Relaxed surfaces of TiN (Fm-3m)

Miller indices refer to the conventional cell with roughly a = 4.2 Å. A slab's termination, or an adsorbate's site, needn't be the most stable one. Unless it was free, the lattice is the bulk crystal's, which may come from another functional.

A (100) slab with H added as an adsorbate (HN16Ti16), relaxed in RPBE with the first 16 atoms held:
33
Lattice="6.0443 0 0 0 6.0443 0 0 0 21.111" pbc="T T F"
N 1.511 1.511 6.053
N 4.533 1.511 6.053
N 1.511 4.533 6.053
N 4.533 4.533 6.053
Ti 0 0 6.231
Ti 3.022 0 6.231
Ti 0 3.022 6.231
Ti 3.022 3.022 6.231
N 0 0 8.212
N 3.022 0 8.212
N 0 3.022 8.212
N 3.022 3.022 8.212
Ti 1.511 1.511 8.281
Ti 4.533 1.511 8.281
Ti 1.511 4.533 8.281
Ti 4.533 4.533 8.281
Ti 0.028 0.028 10.348
Ti 2.995 0.028 10.348
Ti 0.028 2.995 10.348
Ti 2.995 2.995 10.348
N 1.511 1.511 10.401
N 4.533 1.511 10.413
N 1.511 4.533 10.413
N 4.533 4.533 10.406
Ti 4.533 1.511 12.403
Ti 1.511 4.533 12.403
Ti 4.533 4.533 12.369
N 3.033 3.033 12.531
N 6.034 3.033 12.531
N 3.033 6.034 12.531
N 6.034 6.034 12.531
Ti 1.511 1.511 12.626
H 1.511 1.511 14.388

A (100) slab with H added as an adsorbate (HN16Ti16), relaxed in RPBE with the first 16 atoms held:
33
Lattice="6.0443 0 0 0 6.0443 0 0 0 21.111" pbc="T T F"
N 1.511 1.511 6.053
N 4.533 1.511 6.053
N 1.511 4.533 6.053
N 4.533 4.533 6.053
Ti 0 0 6.231
Ti 3.022 0 6.231
Ti 0 3.022 6.231
Ti 3.022 3.022 6.231
N 0 0 8.212
N 3.022 0 8.212
N 0 3.022 8.212
N 3.022 3.022 8.212
Ti 1.511 1.511 8.281
Ti 4.533 1.511 8.281
Ti 1.511 4.533 8.281
Ti 4.533 4.533 8.281
Ti 0 0 10.196
Ti 3.022 0 10.346
Ti 0 3.022 10.346
N 1.5 1.5 10.421
N 4.544 1.5 10.421
Ti 3.022 3.022 10.371
N 1.5 4.544 10.421
N 4.544 4.544 10.421
Ti 1.548 1.548 12.406
Ti 4.496 1.548 12.406
Ti 1.548 4.496 12.406
Ti 4.496 4.496 12.406
N 3.022 0 12.56
N 0 3.022 12.56
N 3.022 3.022 12.596
N 0 0 13.048
H 0 0 14.084
